Relaxed point defects in Ag2HgSnSe4 (Pmn21)

Each is one defect in a periodic cell, named by the atoms that it adds and removes. Nearby atoms may have rearranged, and its site needn't be the most stable one. Unless it was free, the lattice is the bulk crystal's, which may come from another functional.

One Ag vacancy (Ag11Hg6Se24Sn6), relaxed in r2SCAN+rVV10:
47
Lattice="0 7.4504 -7.073 8.3856 0 -7.073 -8.3856 -7.4504 -7.073" pbc="T T T"
Se 0.025 -2.436 -18.753
Ag -2.121 -1.324 -17.719
Se 4.157 2.359 -15.254
Se -0.06 2.561 -15.174
Se -2.06 -1.2 -15.094
Se 2.053 -1.199 -15.08
Se 0.276 -4.939 -15.011
Hg -4.315 -2.536 -14.355
Sn -0.009 -2.518 -14.292
Hg 4.191 4.84 -14.319
Ag -2.234 1.374 -14.243
Ag 1.995 1.296 -14.143
Se -6.155 1.223 -11.813
Se -0.047 -2.407 -11.717
Se -2.118 -6.262 -11.562
Se -4.26 -2.602 -11.603
Se -2.132 1.174 -11.599
Se 4.156 4.873 -11.604
Se 2.166 1.168 -11.53
Se 6.293 1.206 -11.533
Hg 0.151 -4.93 -10.833
Sn -4.2 2.454 -10.754
Hg -0.011 2.61 -10.807
Sn -4.18 -4.994 -10.708
Ag 2.139 -1.384 -10.699
Sn 4.222 2.478 -10.725
Ag -2.191 -1.325 -10.633
Ag -6.28 -1.135 -10.64
Ag 2.151 6.191 -10.473
Se -4.483 -5.229 -8.18
Se 4.26 2.406 -8.159
Se 2.033 -1.201 -8.071
Se -0.004 2.582 -8.093
Se -2.101 -1.219 -8.005
Se 6.339 -1.173 -7.983
Se 1.988 6.428 -7.893
Hg -4.205 -2.787 -7.303
Sn -0.014 -2.494 -7.221
Sn 0.021 4.968 -7.179
Ag -2.073 1.303 -7.079
Ag 2.091 1.311 -7.141
Ag 6.464 1.392 -7.119
Se -4.134 -2.598 -4.569
Se 0.06 -2.364 -4.65
Se 2.163 1.171 -4.532
Ag -2.089 -1.309 -3.53
Hg 0.069 2.58 -3.495

One Se vacancy (Ag12Hg6Se23Sn6), relaxed in r2SCAN+rVV10:
47
Lattice="0 7.4504 -7.073 8.3856 0 -7.073 -8.3856 -7.4504 -7.073" pbc="T T T"
Se 0.057 -2.366 -18.739
Ag -2.066 -1.338 -17.503
Se 3.976 2.297 -15.27
Se 0.109 -4.742 -15.164
Se 2.03 -0.927 -14.973
Se -2.008 -0.938 -14.941
Hg 4.202 4.832 -14.39
Hg -4.196 -2.549 -14.322
Sn 0.021 -2.35 -14.259
Ag -1.429 1.79 -14.305
Ag 1.441 1.798 -14.332
Se -0.017 -2.42 -11.685
Se 2.057 1.303 -11.654
Se -2.18 -6.356 -11.628
Se 3.988 -2.574 -11.624
Se -4.098 -2.549 -11.606
Se -6.129 1.047 -11.645
Se -2.064 1.323 -11.622
Se 4.341 4.839 -11.637
Se 6.199 1.095 -11.519
Hg 0.066 -5.009 -11.442
Sn -4.176 2.497 -10.767
Sn 4.16 2.466 -10.751
Sn -4.131 -4.932 -10.719
Ag 2.212 6.026 -10.718
Ag -2.089 -1.113 -10.57
Ag -6.166 -1.405 -10.453
Ag 2.018 -1.091 -10.524
Hg 0.024 2.81 -10.525
Se -3.908 -4.984 -8.157
Se 4.141 2.4 -8.173
Se 2.034 6.27 -8.085
Se -1.83 -1.334 -7.977
Se 6.359 -1.204 -8.04
Se 1.914 -1.412 -7.937
Se -0.051 2.514 -7.906
Hg -4.134 -2.41 -7.283
Ag -6.128 -6.087 -7.22
Sn 0.004 -3.122 -7.188
Ag 6.389 1.365 -7.215
Sn 0.017 4.966 -7.156
Ag -2.252 1.203 -7.089
Ag 2.073 1.102 -7.046
Se -0.014 -2.347 -4.687
Se 2.196 1.175 -4.397
Hg -0.053 2.562 -3.787
Ag -2.242 -1.483 -3.584
